Relaxed structures: Fm-3m Cu(100) on I41/a ZrGeO4(001)

4 cells of Cu(100) on 1 of ZrGeO4(001), with [01-1] along [100]; the film is strained by −3.5% and −3.5% in the plane and +4.3% along its normal. The learned potential PET-MAD placed the film on the substrate, for up to three pairs of terminations. DFT then relaxed up to 6 Å on each side of the interface, with the rest of the substrate held and the rest of the film rigid, and the same atoms of each slab alone.

The interface (28 Cu, 7 Ge, 28 O and 7 Zr atoms), relaxed in r2SCAN+rVV10:
70
Lattice="4.8685 0 0 0 4.8685 0 0 0 44.8" pbc="T T F"
O 1.043 1.234 7.098
O 3.822 3.633 7.098
Ge 0 4.867 7.833
Zr 2.433 2.433 8.06
O 3.622 0.885 8.771
O 1.246 3.982 8.77
O 1.318 1.591 9.8
O 3.55 3.276 9.8
Ge 0 2.434 10.625
Zr 2.434 4.867 10.615
O 4.026 1.128 11.476
O 0.843 3.741 11.475
O 1.594 1.137 12.398
O 3.275 3.732 12.398
Zr 0 0 13.266
Ge 2.434 2.434 13.266
O 3.732 1.594 14.133
O 1.137 3.275 14.133
O 1.137 0.84 15.036
O 3.732 4.028 15.036
Ge 2.434 0 15.904
Zr 0 2.434 15.904
O 3.275 1.297 16.772
O 1.594 3.571 16.772
O 0.84 1.297 17.674
O 4.028 3.571 17.674
Ge 0 0 18.542
Zr 2.434 2.434 18.542
O 3.571 0.84 19.41
O 1.297 4.028 19.41
O 1.3 1.59 20.325
O 3.568 3.279 20.324
Zr 2.434 0 21.189
Ge 0 2.435 21.18
O 4.011 1.145 22.032
O 0.858 3.724 22.032
O 1.555 1.135 23.003
O 3.313 3.733 23.004
Ge 2.434 2.433 23.843
Zr 0 4.868 23.812
O 3.681 1.498 24.651
O 1.187 3.37 24.651
Cu 3.684 1.147 26.661
Cu 1.188 3.712 26.661
Cu 1.235 1.246 26.803
Cu 3.638 3.615 26.803
Cu 0.002 2.43 28.576
Cu 2.436 2.43 28.562
Cu 0.002 4.864 28.557
Cu 2.436 4.864 28.565
Cu 1.219 1.211 30.434
Cu 3.652 1.213 30.416
Cu 1.22 3.647 30.416
Cu 3.654 3.649 30.434
Cu 0.002 2.43 32.277
Cu 2.436 2.43 32.277
Cu 0.002 4.864 32.277
Cu 2.436 4.864 32.277
Cu 1.22 1.213 34.113
Cu 3.654 1.213 34.113
Cu 1.22 3.647 34.113
Cu 3.654 3.647 34.113
Cu 0.002 2.428 35.96
Cu 2.436 2.428 35.96
Cu 0.002 4.862 35.96
Cu 2.436 4.862 35.96
Cu 1.22 1.211 37.763
Cu 3.655 1.211 37.763
Cu 1.22 3.645 37.763
Cu 3.655 3.645 37.763

The slab of I41/a ZrGeO4(001) alone (7 Ge, 28 O and 7 Zr atoms), relaxed in r2SCAN+rVV10:
42
Lattice="4.8685 0 0 0 4.8685 0 0 0 30.72" pbc="T T F"
O 1.043 1.234 6.555
O 3.822 3.633 6.555
Ge 0 4.867 7.289
Zr 2.433 2.433 7.516
O 3.622 0.885 8.227
O 1.246 3.982 8.226
O 1.318 1.591 9.256
O 3.55 3.276 9.256
Ge 0 2.434 10.081
Zr 2.434 4.867 10.071
O 4.026 1.128 10.932
O 0.843 3.741 10.931
O 1.594 1.137 11.854
O 3.275 3.732 11.854
Zr 0 0 12.722
Ge 2.434 2.434 12.722
O 3.732 1.594 13.59
O 1.137 3.275 13.59
O 1.137 0.84 14.492
O 3.732 4.028 14.492
Ge 2.434 0 15.36
Zr 0 2.434 15.36
O 3.275 1.297 16.228
O 1.594 3.571 16.228
O 0.84 1.297 17.13
O 4.028 3.571 17.13
Ge 0 0 17.998
Zr 2.434 2.434 17.998
O 3.571 0.84 18.866
O 1.297 4.028 18.866
O 1.304 1.593 19.788
O 3.564 3.276 19.788
Zr 2.434 0 20.649
Ge 0 2.434 20.643
O 4.026 1.115 21.467
O 0.843 3.754 21.467
O 1.55 1.19 22.492
O 3.32 3.678 22.491
Zr 0 0 23.214
Ge 2.435 2.434 23.432
O 3.67 1.392 24.165
O 1.199 3.476 24.165

The strained slab of Fm-3m Cu(100) alone (28 Cu atoms), relaxed in r2SCAN+rVV10:
28
Lattice="4.8685 0 0 0 4.8685 0 0 0 24" pbc="T T F"
Cu 1.217 1.216 6.514
Cu 3.651 1.208 6.513
Cu 3.66 3.643 6.514
Cu 1.226 3.65 6.513
Cu 0.001 2.428 8.319
Cu 2.435 2.43 8.319
Cu 0.006 4.862 8.319
Cu 2.44 4.864 8.319
Cu 1.22 1.213 10.166
Cu 3.655 1.212 10.166
Cu 1.22 3.647 10.166
Cu 3.654 3.646 10.166
Cu 0.003 2.43 12.002
Cu 2.438 2.43 12.002
Cu 0.003 4.864 12.002
Cu 2.438 4.864 12.002
Cu 1.221 1.213 13.837
Cu 3.655 1.213 13.837
Cu 1.221 3.647 13.837
Cu 3.655 3.647 13.837
Cu 0.003 2.428 15.684
Cu 2.437 2.428 15.684
Cu 0.003 4.862 15.684
Cu 2.437 4.862 15.684
Cu 1.221 1.211 17.487
Cu 3.656 1.211 17.487
Cu 1.221 3.645 17.487
Cu 3.656 3.645 17.487
